Relaxed structures from a DFT study of the etch step (*Si)CF3 → *SiF + CF2(g) (CF2 leaving; once the site has reacted with 2 F2; C in place of the reacting Si atom) on Si(100)-(2×1), with one F on each dimer atom

They can include metastable forms, forms that only their symmetry keeps from distorting, and reference structures, such as a clean host or a free molecule. Many lattices were held, and may come from another functional. Learned potentials proposed many of the starting structures, and made any amorphous part.

A slab (1 C, 12 F, 16 H and 55 Si atoms), relaxed in r2SCAN+rVV10 with the first 32 atoms held:
84
Lattice="10.8715 0 0 0 10.8715 0 0 0 25" pbc="T T F"
H 0.81 0.81 6
H 6.24 0.8 6
H 1.91 1.91 6
H 7.35 1.91 6
H 3.52 3.52 6
H 8.96 3.52 6
H 4.63 4.63 6
H 10.07 4.63 6
H 0.8 6.24 6
H 6.24 6.24 6
H 1.91 7.35 6
H 7.35 7.35 6
H 3.52 8.96 6
H 8.96 8.96 6
H 4.63 10.07 6
H 10.07 10.07 6
Si 0 0 6.93
Si 5.44 0 6.93
Si 2.72 2.72 6.93
Si 8.15 2.72 6.93
Si 0 5.44 6.93
Si 5.44 5.44 6.93
Si 2.72 8.15 6.93
Si 8.15 8.15 6.93
Si 4.08 1.36 8.29
Si 9.51 1.36 8.29
Si 1.36 4.08 8.29
Si 6.79 4.08 8.29
Si 4.08 6.79 8.29
Si 9.51 6.79 8.29
Si 1.36 9.51 8.29
Si 6.79 9.51 8.29
Si 8.125 0.026 9.647
Si 0.002 2.724 9.643
Si 2.711 5.438 9.634
Si 8.179 5.4 9.643
Si 5.421 8.161 9.641
Si 10.868 8.171 9.614
Si 5.433 2.699 9.688
Si 2.737 10.861 9.654
Si 6.78 6.763 10.929
Si 9.495 9.519 10.94
Si 1.351 1.344 10.979
Si 3.993 4.035 11.005
Si 1.414 6.879 10.956
Si 6.818 1.367 11.102
Si 9.557 4.077 11.05
Si 4.112 9.533 11.051
Si 8.1 8.169 12.237
Si 5.443 5.362 12.259
Si 0.019 5.628 12.304
Si 0.015 10.821 12.298
Si 2.587 2.726 12.423
Si 2.769 8.146 12.401
Si 5.421 0.017 12.478
Si 8.27 2.662 12.482
Si 9.424 6.864 13.65
Si 1.044 4.085 13.715
Si 6.821 4.088 13.683
Si 4.158 6.719 13.666
Si 6.809 9.424 13.743
Si 1.33 9.463 13.701
Si 3.971 1.382 13.8
Si 9.636 1.183 13.853
F 10.301 3.698 13.981
F 3.167 5.711 14.49
Si 7.684 5.903 14.905
Si 10.388 8.568 14.906
Si 2.352 0.204 15.046
Si 5.561 2.632 15.018
Si 5.934 7.593 14.957
Si 8.655 10.24 14.967
F 6.595 1.516 15.53
Si 0.516 1.668 15.473
C 1.287 3.509 15.528
F 2.563 3.433 16.008
F 5.081 3.385 16.327
F 0.57 4.252 16.428
F 8.132 5.511 16.391
F 10.809 8.112 16.384
F 2.982 10.448 16.381
F 5.559 7.974 16.465
F 8.322 10.522 16.506
F 10.82 1.422 16.945

A slab (1 C, 12 F, 16 H and 55 Si atoms), relaxed in r2SCAN+rVV10 with the first 32 atoms held:
84
Lattice="10.8715 0 0 0 10.8715 0 0 0 25" pbc="T T F"
H 0.81 0.81 6
H 6.24 0.8 6
H 1.91 1.91 6
H 7.35 1.91 6
H 3.52 3.52 6
H 8.96 3.52 6
H 4.63 4.63 6
H 10.07 4.63 6
H 0.8 6.24 6
H 6.24 6.24 6
H 1.91 7.35 6
H 7.35 7.35 6
H 3.52 8.96 6
H 8.96 8.96 6
H 4.63 10.07 6
H 10.07 10.07 6
Si 0 0 6.93
Si 5.44 0 6.93
Si 2.72 2.72 6.93
Si 8.15 2.72 6.93
Si 0 5.44 6.93
Si 5.44 5.44 6.93
Si 2.72 8.15 6.93
Si 8.15 8.15 6.93
Si 4.08 1.36 8.29
Si 9.51 1.36 8.29
Si 1.36 4.08 8.29
Si 6.79 4.08 8.29
Si 4.08 6.79 8.29
Si 9.51 6.79 8.29
Si 1.36 9.51 8.29
Si 6.79 9.51 8.29
Si 8.127 0.019 9.632
Si 0.015 2.72 9.643
Si 2.704 5.44 9.648
Si 8.177 5.411 9.633
Si 0.025 8.115 9.637
Si 5.414 8.172 9.63
Si 2.72 0.033 9.673
Si 5.421 2.707 9.669
Si 6.798 6.797 10.909
Si 9.512 9.504 10.895
Si 4.018 4.058 11.004
Si 9.551 4.069 11.013
Si 4.083 9.532 11.027
Si 1.396 1.443 11.053
Si 6.78 1.353 11.054
Si 1.356 6.755 11.059
Si 5.446 5.42 12.229
Si 8.148 8.158 12.227
Si 0.004 10.846 12.222
Si 8.194 2.712 12.372
Si 2.733 8.158 12.381
Si 2.692 2.832 12.546
Si 0.027 5.36 12.452
Si 5.428 10.858 12.452
Si 6.831 4.145 13.633
Si 4.212 6.826 13.631
Si 9.467 6.825 13.626
Si 9.501 1.222 13.653
Si 6.853 9.443 13.707
Si 1.299 9.505 13.662
Si 4.039 1.362 13.789
Si 1.235 4.084 14.188
F 3.268 5.868 14.552
Si 2.193 0.382 14.911
Si 7.707 5.935 14.892
Si 5.987 7.643 14.933
Si 10.379 8.586 14.863
Si 8.674 10.293 14.911
Si 0.379 1.997 14.954
Si 5.592 2.697 14.964
F 0.674 5.334 15.14
F 6.608 1.699 15.691
C 2.337 3.842 15.897
F 4.984 3.617 16.128
F 8.116 5.504 16.381
F 5.576 8.017 16.438
F 10.769 8.191 16.367
F 2.544 10.823 16.419
F 10.804 2.153 16.497
F 2.686 2.726 16.465
F 8.377 10.615 16.451
F 2.446 4.765 16.772

A slab (1 C, 12 F, 16 H and 55 Si atoms), relaxed in r2SCAN+rVV10 with the first 32 atoms held:
84
Lattice="10.8715 0 0 0 10.8715 0 0 0 25" pbc="T T F"
H 0.81 0.81 6
H 6.24 0.8 6
H 1.91 1.91 6
H 7.35 1.91 6
H 3.52 3.52 6
H 8.96 3.52 6
H 4.63 4.63 6
H 10.07 4.63 6
H 0.8 6.24 6
H 6.24 6.24 6
H 1.91 7.35 6
H 7.35 7.35 6
H 3.52 8.96 6
H 8.96 8.96 6
H 4.63 10.07 6
H 10.07 10.07 6
Si 0 0 6.93
Si 5.44 0 6.93
Si 2.72 2.72 6.93
Si 8.15 2.72 6.93
Si 0 5.44 6.93
Si 5.44 5.44 6.93
Si 2.72 8.15 6.93
Si 8.15 8.15 6.93
Si 4.08 1.36 8.29
Si 9.51 1.36 8.29
Si 1.36 4.08 8.29
Si 6.79 4.08 8.29
Si 4.08 6.79 8.29
Si 9.51 6.79 8.29
Si 1.36 9.51 8.29
Si 6.79 9.51 8.29
Si 8.128 0.02 9.645
Si 0.006 2.72 9.641
Si 2.703 5.45 9.645
Si 8.165 5.416 9.614
Si 0.025 8.124 9.642
Si 5.412 8.173 9.64
Si 2.729 0.005 9.68
Si 5.443 2.7 9.654
Si 6.826 6.814 10.903
Si 9.53 9.522 10.915
Si 1.399 1.43 11.024
Si 9.479 4.04 10.99
Si 4.075 4.087 10.954
Si 6.771 1.348 11.073
Si 1.354 6.767 11.069
Si 4.066 9.488 11.077
Si 5.495 5.432 12.212
Si 8.157 8.179 12.243
Si 0.024 10.862 12.252
Si 8.173 2.695 12.426
Si 2.731 2.858 12.424
Si 10.786 5.397 12.369
Si 2.725 8.1 12.481
Si 5.396 10.868 12.468
Si 9.529 1.228 13.701
Si 6.805 4.153 13.685
Si 4.276 6.755 13.691
Si 9.455 6.842 13.671
Si 1.315 9.537 13.715
Si 6.855 9.472 13.715
Si 3.996 1.412 13.783
Si 1.13 4.003 13.811
F 3.665 5.622 14.67
Si 7.695 5.95 14.929
Si 6.009 7.686 14.946
Si 10.382 8.613 14.89
Si 8.668 10.309 14.927
Si 2.177 0.462 14.958
Si 0.405 2.096 14.969
Si 5.547 2.684 15.004
F 1.377 5.067 14.997
F 6.603 1.63 15.593
F 4.959 3.429 16.286
F 2.572 0.02 16.449
F 8.114 5.526 16.417
F 5.585 8.07 16.444
F 10.759 8.205 16.394
F 10.757 2.439 16.454
F 8.374 10.626 16.468
C 2.488 3.121 16.957
F 2.479 4.342 17.378
F 2.745 2.389 17.996

A slab (10 F, 16 H and 55 Si atoms), relaxed in r2SCAN+rVV10 with the first 32 atoms held:
81
Lattice="10.8715 0 0 0 10.8715 0 0 0 25" pbc="T T F"
H 0.81 0.81 6
H 6.24 0.8 6
H 1.91 1.91 6
H 7.35 1.91 6
H 3.52 3.52 6
H 8.96 3.52 6
H 4.63 4.63 6
H 10.07 4.63 6
H 0.8 6.24 6
H 6.24 6.24 6
H 1.91 7.35 6
H 7.35 7.35 6
H 3.52 8.96 6
H 8.96 8.96 6
H 4.63 10.07 6
H 10.07 10.07 6
Si 0 0 6.93
Si 5.44 0 6.93
Si 2.72 2.72 6.93
Si 8.15 2.72 6.93
Si 0 5.44 6.93
Si 5.44 5.44 6.93
Si 2.72 8.15 6.93
Si 8.15 8.15 6.93
Si 4.08 1.36 8.29
Si 9.51 1.36 8.29
Si 1.36 4.08 8.29
Si 6.79 4.08 8.29
Si 4.08 6.79 8.29
Si 9.51 6.79 8.29
Si 1.36 9.51 8.29
Si 6.79 9.51 8.29
Si 8.131 0.019 9.645
Si 10.87 2.726 9.646
Si 8.17 5.413 9.624
Si 2.702 5.45 9.646
Si 0.024 8.123 9.643
Si 5.415 8.168 9.64
Si 2.725 0.009 9.671
Si 5.445 2.7 9.651
Si 4.075 4.084 10.949
Si 6.821 6.806 10.913
Si 9.527 9.516 10.919
Si 1.388 1.425 11.017
Si 9.487 4.047 11.02
Si 6.777 1.353 11.069
Si 1.354 6.768 11.072
Si 4.066 9.497 11.056
Si 5.482 5.428 12.225
Si 8.159 8.169 12.249
Si 0.014 10.863 12.256
Si 8.154 2.706 12.444
Si 2.733 2.842 12.404
Si 10.807 5.404 12.407
Si 5.404 10.861 12.448
Si 2.723 8.126 12.458
Si 9.501 1.218 13.703
Si 6.77 4.144 13.718
Si 4.264 6.794 13.668
Si 9.446 6.835 13.696
Si 1.303 9.533 13.716
Si 6.849 9.469 13.709
Si 3.995 1.385 13.751
Si 1.147 3.963 13.816
F 3.575 5.728 14.656
Si 0.388 2.06 14.948
Si 7.672 5.946 14.943
Si 5.998 7.692 14.941
Si 10.37 8.616 14.905
Si 8.648 10.306 14.93
Si 2.186 0.446 14.95
Si 5.444 2.71 15.026
F 1.441 4.871 15.111
F 6.477 1.728 15.753
F 4.66 3.486 16.167
F 8.076 5.54 16.438
F 5.564 8.081 16.433
F 10.754 8.23 16.411
F 2.589 0.056 16.451
F 0.007 2.458 16.452
F 8.336 10.637 16.464

A slab (10 F, 16 H and 55 Si atoms), relaxed in r2SCAN+rVV10 with the first 32 atoms held:
81
Lattice="10.8715 0 0 0 10.8715 0 0 0 25" pbc="T T F"
H 0.81 0.81 6
H 6.24 0.8 6
H 1.91 1.91 6
H 7.35 1.91 6
H 3.52 3.52 6
H 8.96 3.52 6
H 4.63 4.63 6
H 10.07 4.63 6
H 0.8 6.24 6
H 6.24 6.24 6
H 1.91 7.35 6
H 7.35 7.35 6
H 3.52 8.96 6
H 8.96 8.96 6
H 4.63 10.07 6
H 10.07 10.07 6
Si 0 0 6.93
Si 5.44 0 6.93
Si 2.72 2.72 6.93
Si 8.15 2.72 6.93
Si 0 5.44 6.93
Si 5.44 5.44 6.93
Si 2.72 8.15 6.93
Si 8.15 8.15 6.93
Si 4.08 1.36 8.29
Si 9.51 1.36 8.29
Si 1.36 4.08 8.29
Si 6.79 4.08 8.29
Si 4.08 6.79 8.29
Si 9.51 6.79 8.29
Si 1.36 9.51 8.29
Si 6.79 9.51 8.29
Si 8.131 0.019 9.645
Si 0 2.724 9.646
Si 8.174 5.411 9.62
Si 2.701 5.45 9.646
Si 0.023 8.123 9.643
Si 5.415 8.169 9.638
Si 2.725 0.009 9.672
Si 5.444 2.7 9.652
Si 6.83 6.809 10.902
Si 9.529 9.518 10.92
Si 1.389 1.426 11.019
Si 9.488 4.045 11.019
Si 4.076 4.088 10.951
Si 6.775 1.35 11.07
Si 1.351 6.767 11.071
Si 4.065 9.496 11.057
Si 5.494 5.435 12.211
Si 8.159 8.169 12.248
Si 0.017 10.863 12.258
Si 8.155 2.704 12.441
Si 2.731 2.847 12.408
Si 10.803 5.405 12.406
Si 2.718 8.125 12.458
Si 5.402 10.857 12.45
Si 9.497 1.213 13.702
Si 3.993 1.386 13.75
Si 6.772 4.146 13.708
Si 4.257 6.778 13.657
Si 9.443 6.835 13.696
Si 1.303 9.532 13.721
Si 6.837 9.454 13.711
Si 1.138 3.964 13.82
F 3.563 5.66 14.587
Si 0.383 2.056 14.95
Si 7.669 5.943 14.943
Si 5.98 7.674 14.949
Si 10.366 8.615 14.906
Si 8.638 10.299 14.929
Si 2.187 0.447 14.952
Si 5.456 2.706 15.015
F 1.408 4.873 15.122
F 6.502 1.715 15.714
F 4.694 3.47 16.179
F 8.074 5.534 16.438
F 5.559 8.07 16.443
F 10.747 8.229 16.413
F 2.593 0.062 16.453
F 0.001 2.448 16.454
F 8.329 10.633 16.463

A slab (10 F, 16 H and 55 Si atoms), relaxed in r2SCAN+rVV10 with the first 32 atoms held:
81
Lattice="10.8715 0 0 0 10.8715 0 0 0 25" pbc="T T F"
H 0.81 0.81 6
H 6.24 0.8 6
H 1.91 1.91 6
H 7.35 1.91 6
H 3.52 3.52 6
H 8.96 3.52 6
H 4.63 4.63 6
H 10.07 4.63 6
H 0.8 6.24 6
H 6.24 6.24 6
H 1.91 7.35 6
H 7.35 7.35 6
H 3.52 8.96 6
H 8.96 8.96 6
H 4.63 10.07 6
H 10.07 10.07 6
Si 0 0 6.93
Si 5.44 0 6.93
Si 2.72 2.72 6.93
Si 8.15 2.72 6.93
Si 0 5.44 6.93
Si 5.44 5.44 6.93
Si 2.72 8.15 6.93
Si 8.15 8.15 6.93
Si 4.08 1.36 8.29
Si 9.51 1.36 8.29
Si 1.36 4.08 8.29
Si 6.79 4.08 8.29
Si 4.08 6.79 8.29
Si 9.51 6.79 8.29
Si 1.36 9.51 8.29
Si 6.79 9.51 8.29
Si 8.131 0.019 9.646
Si -0.001 2.725 9.646
Si 8.173 5.412 9.622
Si 2.701 5.45 9.646
Si 0.023 8.123 9.643
Si 5.415 8.169 9.638
Si 2.725 0.009 9.671
Si 5.444 2.7 9.652
Si 6.827 6.808 10.906
Si 9.529 9.517 10.919
Si 1.389 1.425 11.017
Si 9.488 4.046 11.021
Si 4.075 4.085 10.951
Si 6.775 1.351 11.07
Si 1.351 6.767 11.071
Si 4.066 9.497 11.055
Si 5.489 5.431 12.215
Si 8.159 8.169 12.248
Si 0.017 10.863 12.257
Si 8.154 2.704 12.442
Si 2.73 2.844 12.406
Si 10.807 5.403 12.41
Si 5.401 10.858 12.449
Si 2.72 8.127 12.454
Si 9.497 1.212 13.702
Si 3.99 1.383 13.75
Si 6.769 4.143 13.711
Si 4.259 6.786 13.656
Si 9.443 6.833 13.694
Si 1.302 9.53 13.719
Si 6.841 9.459 13.709
Si 1.141 3.959 13.823
F 3.556 5.693 14.606
Si 0.383 2.053 14.949
Si 7.669 5.942 14.942
Si 5.987 7.679 14.943
Si 10.366 8.613 14.903
Si 8.641 10.299 14.928
Si 2.185 0.442 14.954
Si 5.45 2.703 15.017
F 1.424 4.856 15.13
F 6.491 1.715 15.727
F 4.682 3.474 16.172
F 8.076 5.538 16.437
F 5.564 8.069 16.438
F 10.752 8.229 16.409
F 2.594 0.056 16.454
F 0.001 2.449 16.453
F 8.333 10.632 16.462
